Relaxed structures: P21/m MoTe2(001) on P42/mnm ZnF2(100)

4 cells of MoTe2(001) on 6 of ZnF2(100), with [100] along [001]; the film is strained by +0.4% and −1.1% in the plane and +0.7% along its normal. The learned potential PET-MAD placed the film on the substrate, for up to three pairs of terminations. DFT then relaxed up to 6 Å on each side of the interface, with the rest of the substrate held and the rest of the film rigid, and the same atoms of each slab alone.

The interface (96 F, 16 Mo, 32 Te and 48 Zn atoms), relaxed in r2SCAN+rVV10:
192
Lattice="6.264 0 0 0 14.0489 0 0 0 46.08" pbc="T T F"
F 3.129 1.724 7.065
F 6.261 1.724 7.065
F 3.129 6.407 7.065
F 6.261 6.407 7.065
F 3.129 11.091 7.065
F 6.261 11.091 7.065
Zn 1.564 2.306 8.038
Zn 4.696 2.306 8.038
Zn 1.564 6.989 8.038
Zn 4.696 6.989 8.038
Zn 1.564 11.672 8.038
Zn 4.696 11.672 8.038
F 3.131 3.37 8.915
F 6.263 3.37 8.915
F 3.131 8.053 8.915
F 6.263 8.053 8.915
F 3.131 12.736 8.915
F 6.263 12.736 8.915
F 1.568 0.973 9.528
F 4.699 0.973 9.528
F 1.568 5.656 9.528
F 4.699 5.656 9.528
F 1.568 10.339 9.528
F 4.699 10.339 9.528
Zn 0.001 0.006 10.413
Zn 3.133 0.006 10.413
Zn 0.001 4.689 10.413
Zn 3.133 4.689 10.413
Zn 0.001 9.372 10.413
Zn 3.133 9.372 10.413
F 1.568 3.747 11.317
F 4.7 3.747 11.317
F 1.568 8.43 11.317
F 4.7 8.43 11.317
F 1.568 13.113 11.317
F 4.7 13.113 11.317
F 0 1.41 11.851
F 3.132 1.41 11.851
F 0 6.093 11.851
F 3.132 6.093 11.851
F 0 10.775 11.851
F 3.132 10.775 11.851
Zn 1.566 2.341 12.758
Zn 4.698 2.341 12.758
Zn 1.566 7.024 12.758
Zn 4.698 7.024 12.758
Zn 1.566 11.707 12.758
Zn 4.698 11.707 12.758
F 0 3.265 13.681
F 3.132 3.265 13.681
F 0 7.948 13.681
F 3.132 7.948 13.681
F 0 12.631 13.681
F 3.132 12.631 13.681
F 1.566 0.923 14.176
F 4.698 0.923 14.176
F 1.566 5.606 14.176
F 4.698 5.606 14.176
F 1.566 10.289 14.176
F 4.698 10.289 14.176
Zn 0 0 15.099
Zn 3.132 0 15.099
Zn 0 4.683 15.099
Zn 3.132 4.683 15.099
Zn 0 9.366 15.099
Zn 3.132 9.366 15.099
F 1.566 3.759 16.023
F 4.698 3.759 16.023
F 1.566 8.443 16.023
F 4.698 8.443 16.023
F 1.566 13.125 16.023
F 4.698 13.125 16.023
F 0 1.418 16.517
F 3.132 1.418 16.517
F 0 6.101 16.517
F 3.132 6.101 16.517
F 0 10.784 16.517
F 3.132 10.784 16.517
Zn 1.566 2.341 17.441
Zn 4.698 2.341 17.441
Zn 1.566 7.024 17.441
Zn 4.698 7.024 17.441
Zn 1.566 11.707 17.441
Zn 4.698 11.707 17.441
F 0 3.265 18.364
F 3.132 3.265 18.364
F 0 7.948 18.364
F 3.132 7.948 18.364
F 0 12.631 18.364
F 3.132 12.631 18.364
F 1.566 0.923 18.859
F 4.698 0.923 18.859
F 1.566 5.606 18.859
F 4.698 5.606 18.859
F 1.566 10.289 18.859
F 4.698 10.289 18.859
Zn 0 0 19.782
Zn 3.132 0 19.782
Zn 0 4.683 19.782
Zn 3.132 4.683 19.782
Zn 0 9.366 19.782
Zn 3.132 9.366 19.782
F 1.565 3.741 20.665
F 4.697 3.74 20.664
F 1.564 8.417 20.657
F 4.698 8.417 20.658
F 1.565 13.097 20.669
F 4.697 13.098 20.673
F 3.129 1.392 21.234
F 6.262 1.391 21.234
F 3.13 6.057 21.238
F 6.262 6.055 21.243
F 3.131 10.735 21.255
F 6.259 10.738 21.253
Zn 1.562 2.368 22.113
Zn 4.696 2.368 22.112
Zn 1.564 7.03 22.109
Zn 4.695 7.033 22.112
Zn 1.563 11.707 22.127
Zn 4.693 11.709 22.134
F 6.263 8.041 22.931
F 3.127 8.052 22.91
F 3.129 3.367 22.957
F 6.261 3.377 22.955
F 3.124 12.712 22.962
F 6.261 12.71 22.961
F 1.555 1.103 23.649
F 4.694 1.109 23.651
F 1.571 5.778 23.665
F 4.687 5.772 23.656
F 1.556 10.453 23.692
F 4.699 10.453 23.703
Zn 3.127 9.308 24.448
Zn 3.118 14.046 24.444
Zn 6.252 14.037 24.434
Zn 3.129 4.652 24.479
Zn 6.26 4.684 24.465
Zn 6.261 9.295 24.474
F 4.676 8.538 25.304
F 1.58 8.571 25.336
F 4.675 13.361 25.338
F 1.556 3.98 25.374
F 4.7 3.994 25.388
F 1.559 13.382 25.36
Te 6.204 2.372 27.841
Te 6.21 5.943 27.815
Te 6.2 9.49 27.898
Te 6.196 12.927 27.933
Te 3.024 0.642 28.444
Te 3.031 4.168 28.415
Te 3.032 7.7 28.428
Te 3.018 11.202 28.46
Mo 0.563 0.658 29.83
Mo 0.56 4.169 29.756
Mo 0.565 7.685 29.784
Mo 0.568 11.197 29.87
Mo 4.569 2.409 29.995
Mo 4.574 5.93 29.975
Mo 4.565 9.45 30.033
Mo 4.563 12.948 30.058
Te 2.108 2.435 31.344
Te 2.11 5.919 31.322
Te 2.106 9.418 31.382
Te 2.101 12.963 31.408
Te 5.208 4.178 31.927
Te 5.205 7.665 31.949
Te 5.189 0.68 31.981
Te 5.177 11.19 32.008
Te 1.739 0.658 34.997
Te 1.739 4.17 34.997
Te 1.739 7.682 34.997
Te 1.739 11.194 34.997
Te 4.889 2.42 35.593
Te 4.889 5.932 35.593
Te 4.889 9.444 35.593
Te 4.889 12.956 35.593
Mo 1.086 2.417 36.948
Mo 1.086 5.929 36.948
Mo 1.086 9.442 36.948
Mo 1.086 12.954 36.948
Mo 3.349 0.663 37.159
Mo 3.349 4.175 37.159
Mo 3.349 7.687 37.159
Mo 3.349 11.2 37.159
Te 5.808 0.662 38.541
Te 5.808 4.175 38.541
Te 5.808 7.687 38.541
Te 5.808 11.199 38.541
Te 2.694 2.417 39.111
Te 2.694 5.93 39.111
Te 2.694 9.442 39.111
Te 2.694 12.954 39.111

The strained slab of P21/m MoTe2(001) alone (16 Mo and 32 Te atoms), relaxed in r2SCAN+rVV10:
48
Lattice="6.264 0 0 0 14.0489 0 0 0 25.6" pbc="T T F"
Te 6.185 2.435 7.217
Te 6.183 5.946 7.215
Te 6.185 9.459 7.217
Te 6.184 12.971 7.215
Te 3.005 0.679 7.8
Te 3.006 4.191 7.809
Te 3.005 7.703 7.799
Te 3.006 11.215 7.809
Mo 0.543 0.677 9.162
Mo 0.54 4.193 9.162
Mo 0.543 7.7 9.162
Mo 0.54 11.216 9.162
Mo 4.55 2.424 9.37
Mo 4.55 5.954 9.37
Mo 4.55 9.45 9.37
Mo 4.55 12.977 9.37
Te 2.084 2.432 10.712
Te 2.084 5.945 10.714
Te 2.084 9.457 10.713
Te 2.084 12.97 10.714
Te 5.171 0.676 11.324
Te 5.164 4.188 11.315
Te 5.171 7.701 11.324
Te 5.164 11.213 11.316
Te 1.58 0.675 14.215
Te 1.58 4.188 14.215
Te 1.58 7.7 14.215
Te 1.58 11.212 14.215
Te 4.73 2.437 14.811
Te 4.73 5.95 14.811
Te 4.73 9.462 14.811
Te 4.73 12.974 14.811
Mo 0.927 2.435 16.166
Mo 0.927 5.947 16.166
Mo 0.927 9.459 16.166
Mo 0.927 12.972 16.166
Mo 3.189 0.68 16.377
Mo 3.189 4.193 16.377
Mo 3.189 7.705 16.377
Mo 3.189 11.217 16.377
Te 5.648 0.68 17.759
Te 5.648 4.192 17.759
Te 5.648 7.704 17.759
Te 5.648 11.217 17.759
Te 2.535 2.435 18.329
Te 2.535 5.947 18.329
Te 2.535 9.46 18.329
Te 2.535 12.972 18.329

The interface (96 F, 16 Mo, 32 Te and 48 Zn atoms), relaxed in r2SCAN+rVV10:
192
Lattice="6.264 0 0 0 14.0489 0 0 0 46.08" pbc="T T F"
F 3.129 1.724 7.066
F 6.261 1.724 7.066
F 3.129 6.407 7.066
F 6.261 6.407 7.066
F 3.129 11.091 7.066
F 6.261 11.091 7.066
Zn 1.564 2.306 8.04
Zn 4.696 2.306 8.04
Zn 1.564 6.989 8.04
Zn 4.696 6.989 8.04
Zn 1.564 11.672 8.04
Zn 4.696 11.672 8.04
F 3.131 3.37 8.916
F 6.263 3.37 8.916
F 3.131 8.053 8.916
F 6.263 8.053 8.916
F 3.131 12.736 8.916
F 6.263 12.736 8.916
F 1.568 0.973 9.53
F 4.699 0.973 9.53
F 1.568 5.656 9.53
F 4.699 5.656 9.53
F 1.568 10.339 9.53
F 4.699 10.339 9.53
Zn 0.001 0.006 10.415
Zn 3.133 0.006 10.415
Zn 0.001 4.689 10.415
Zn 3.133 4.689 10.415
Zn 0.001 9.372 10.415
Zn 3.133 9.372 10.415
F 1.568 3.747 11.318
F 4.7 3.747 11.318
F 1.568 8.43 11.318
F 4.7 8.43 11.318
F 1.568 13.113 11.318
F 4.7 13.113 11.318
F 0 1.41 11.852
F 3.132 1.41 11.852
F 0 6.093 11.852
F 3.132 6.093 11.852
F 0 10.775 11.852
F 3.132 10.775 11.852
Zn 1.566 2.341 12.759
Zn 4.698 2.341 12.759
Zn 1.566 7.024 12.759
Zn 4.698 7.024 12.759
Zn 1.566 11.707 12.759
Zn 4.698 11.707 12.759
F 0 3.265 13.682
F 3.132 3.265 13.682
F 0 7.948 13.682
F 3.132 7.948 13.682
F 0 12.631 13.682
F 3.132 12.631 13.682
F 1.566 0.923 14.177
F 4.698 0.923 14.177
F 1.566 5.606 14.177
F 4.698 5.606 14.177
F 1.566 10.289 14.177
F 4.698 10.289 14.177
Zn 0 0 15.101
Zn 3.132 0 15.101
Zn 0 4.683 15.101
Zn 3.132 4.683 15.101
Zn 0 9.366 15.101
Zn 3.132 9.366 15.101
F 1.566 3.759 16.024
F 4.698 3.759 16.024
F 1.566 8.443 16.024
F 4.698 8.443 16.024
F 1.566 13.125 16.024
F 4.698 13.125 16.024
F 0 1.418 16.519
F 3.132 1.418 16.519
F 0 6.101 16.519
F 3.132 6.101 16.519
F 0 10.784 16.519
F 3.132 10.784 16.519
Zn 1.566 2.341 17.442
Zn 4.698 2.341 17.442
Zn 1.566 7.024 17.442
Zn 4.698 7.024 17.442
Zn 1.566 11.707 17.442
Zn 4.698 11.707 17.442
F 0 3.265 18.365
F 3.132 3.265 18.365
F 0 7.948 18.365
F 3.132 7.948 18.365
F 0 12.631 18.365
F 3.132 12.631 18.365
F 1.566 0.923 18.86
F 4.698 0.923 18.86
F 1.566 5.606 18.86
F 4.698 5.606 18.86
F 1.566 10.289 18.86
F 4.698 10.289 18.86
Zn 0 0 19.784
Zn 3.132 0 19.784
Zn 0 4.683 19.784
Zn 3.132 4.683 19.784
Zn 0 9.366 19.784
Zn 3.132 9.366 19.784
F 1.565 3.721 20.649
F 4.7 3.723 20.647
F 1.567 8.406 20.666
F 4.699 8.405 20.663
F 1.566 13.095 20.661
F 4.699 13.099 20.658
F 0.001 1.373 21.247
F 3.133 1.375 21.241
F 0.002 10.753 21.244
F 3.135 10.754 21.245
F 0.005 6.057 21.256
F 3.132 6.054 21.258
Zn 4.699 2.35 22.109
Zn 1.568 2.35 22.114
Zn 1.571 7.027 22.135
Zn 4.701 7.022 22.128
Zn 1.567 11.731 22.119
Zn 4.702 11.736 22.114
F 3.136 3.367 22.915
F 6.263 3.358 22.937
F 0.002 8.036 22.952
F 3.14 8.038 22.954
F 0.002 12.744 22.957
F 3.135 12.733 22.961
F 1.577 1.095 23.67
F 4.692 1.107 23.674
F 1.565 5.775 23.71
F 4.706 5.771 23.702
F 1.568 10.477 23.673
F 4.709 10.481 23.657
Zn 3.135 4.625 24.447
Zn 0.007 9.35 24.434
Zn 3.151 9.362 24.443
Zn 0.001 0.005 24.462
Zn 0.005 4.613 24.475
Zn 3.138 14.02 24.479
F 1.587 3.845 25.309
F 4.684 3.882 25.335
F 1.59 8.66 25.32
F 4.704 8.672 25.362
F 4.709 13.339 25.381
F 1.563 13.365 25.389
Te 0.054 1.305 27.792
Te 0.059 11.784 27.824
Te 0.062 4.855 27.874
Te 0.068 8.298 27.919
Te 3.237 3.064 28.402
Te 3.249 6.567 28.444
Te 3.247 10.056 28.422
Te 3.237 13.581 28.399
Mo 5.705 13.58 29.738
Mo 5.7 3.049 29.761
Mo 5.701 10.077 29.817
Mo 5.697 6.559 29.85
Mo 1.692 1.296 29.952
Mo 1.701 4.81 30.008
Mo 1.705 8.317 30.039
Mo 1.697 11.819 29.976
Te 4.154 1.285 31.302
Te 4.156 11.85 31.334
Te 4.158 4.78 31.364
Te 4.165 8.326 31.391
Te 1.06 3.029 31.928
Te 1.06 13.592 31.908
Te 1.091 6.551 31.987
Te 1.08 10.094 31.967
Te 4.502 3.048 34.969
Te 4.502 6.56 34.969
Te 4.502 10.073 34.969
Te 4.502 13.585 34.969
Te 1.339 1.293 35.559
Te 1.339 4.805 35.559
Te 1.339 8.317 35.559
Te 1.339 11.829 35.559
Mo 5.151 1.295 36.923
Mo 5.151 4.807 36.923
Mo 5.151 8.319 36.923
Mo 5.151 11.831 36.923
Mo 2.887 3.056 37.124
Mo 2.887 6.568 37.124
Mo 2.887 10.08 37.124
Mo 2.887 13.592 37.124
Te 0.427 3.057 38.516
Te 0.427 6.569 38.516
Te 0.427 10.081 38.516
Te 0.427 13.594 38.516
Te 3.536 1.298 39.077
Te 3.536 4.811 39.077
Te 3.536 8.323 39.077
Te 3.536 11.835 39.077

The strained slab of P21/m MoTe2(001) alone (16 Mo and 32 Te atoms), relaxed in r2SCAN+rVV10:
48
Lattice="6.264 0 0 0 14.0489 0 0 0 25.6" pbc="T T F"
Te 1.035 1.319 7.063
Te 1.033 4.832 7.063
Te 1.035 8.344 7.062
Te 1.033 11.856 7.063
Te 4.198 3.075 7.64
Te 4.197 6.587 7.644
Te 4.198 10.1 7.64
Te 4.198 13.611 7.644
Mo 0.399 3.075 9.011
Mo 0.401 6.589 9.01
Mo 0.399 10.099 9.011
Mo 0.401 13.613 9.011
Mo 2.659 1.321 9.224
Mo 2.658 4.828 9.223
Mo 2.659 8.346 9.223
Mo 2.658 11.853 9.224
Te 5.125 1.319 10.569
Te 5.125 4.832 10.566
Te 5.124 8.343 10.569
Te 5.125 11.857 10.567
Te 2.01 3.075 11.173
Te 2.013 6.587 11.17
Te 2.009 10.1 11.173
Te 2.013 13.612 11.17
Te 4.693 3.072 14.222
Te 4.693 6.584 14.222
Te 4.693 10.097 14.222
Te 4.693 13.609 14.222
Te 1.529 1.317 14.813
Te 1.529 4.829 14.813
Te 1.529 8.341 14.813
Te 1.529 11.853 14.813
Mo 5.342 1.319 16.176
Mo 5.342 4.831 16.176
Mo 5.342 8.343 16.176
Mo 5.342 11.855 16.176
Mo 3.077 3.08 16.377
Mo 3.077 6.592 16.377
Mo 3.077 10.104 16.377
Mo 3.077 13.617 16.377
Te 0.618 3.081 17.769
Te 0.618 6.593 17.769
Te 0.618 10.105 17.769
Te 0.618 13.618 17.769
Te 3.726 1.322 18.33
Te 3.726 4.835 18.33
Te 3.726 8.347 18.33
Te 3.726 11.859 18.33
